Relaxed structures from a DFT study of the etch step (*Si)2SiF2 → the surface without it + SiF2(g) (SiF2 leaving; once the site has reacted with 1 HF) on Si(111), with one H on each top Si atom

They can include metastable forms and reference structures, such as a clean host or a free molecule. Learned potentials proposed many of the starting structures, and made any amorphous part.

A slab (H18Si53), relaxed in r2SCAN+rVV10 with the first 27 atoms held:
71
Lattice="11.531 0 0 -5.7655 9.9861 0 0 0 25" pbc="T T F"
H 1.922 1.11 6
H 5.765 1.11 6
H 9.609 1.11 6
H 0 4.438 6
H 3.844 4.438 6
H 7.687 4.438 6
H -1.922 7.767 6
H 1.922 7.767 6
H 5.766 7.767 6
Si 1.922 1.11 7.496
Si 5.765 1.11 7.496
Si 9.609 1.11 7.496
Si 0 4.438 7.496
Si 3.844 4.438 7.496
Si 7.687 4.438 7.496
Si -1.922 7.767 7.496
Si 1.922 7.767 7.496
Si 5.766 7.767 7.496
Si 0 0 8.28
Si 3.844 0 8.28
Si 7.687 0 8.28
Si -1.922 3.329 8.28
Si 1.922 3.329 8.28
Si 5.766 3.329 8.28
Si -3.844 6.657 8.28
Si 0 6.657 8.28
Si 3.844 6.657 8.28
Si 3.852 0.003 10.631
Si 7.693 0.003 10.631
Si 1.911 3.323 10.619
Si 5.762 3.333 10.633
Si 9.606 3.331 10.629
Si -3.839 6.66 10.63
Si 0.007 6.663 10.631
Si 3.847 6.652 10.633
Si 5.766 9.983 10.629
Si -0.008 2.214 11.418
Si 3.833 2.233 11.419
Si 7.684 2.223 11.418
Si 1.93 5.531 11.417
Si -1.912 5.552 11.413
Si 5.773 5.551 11.428
Si -3.835 8.883 11.413
Si 0.01 8.882 11.429
Si 3.846 8.871 11.417
Si 3.768 2.266 13.75
Si 1.922 5.46 13.748
Si -0.04 2.195 13.77
Si 7.673 2.234 13.769
Si -1.889 5.563 13.76
Si 5.852 5.595 13.779
Si -3.813 8.895 13.761
Si 0.028 8.891 13.782
Si 3.851 8.854 13.768
H 4.656 4.899 14.33
Si 1.902 1.127 14.533
Si 9.571 1.085 14.533
Si 5.72 1.182 14.529
Si 0.005 4.411 14.532
Si 7.741 4.449 14.538
Si 1.963 7.69 14.529
Si -1.894 7.781 14.532
Si 5.802 7.804 14.539
H 1.909 1.108 16.028
H 9.581 1.091 16.029
H 5.733 1.162 16.024
H -0.005 4.427 16.026
H 7.75 4.448 16.033
H 1.954 7.71 16.024
H -1.91 7.772 16.027
H 5.805 7.811 16.034
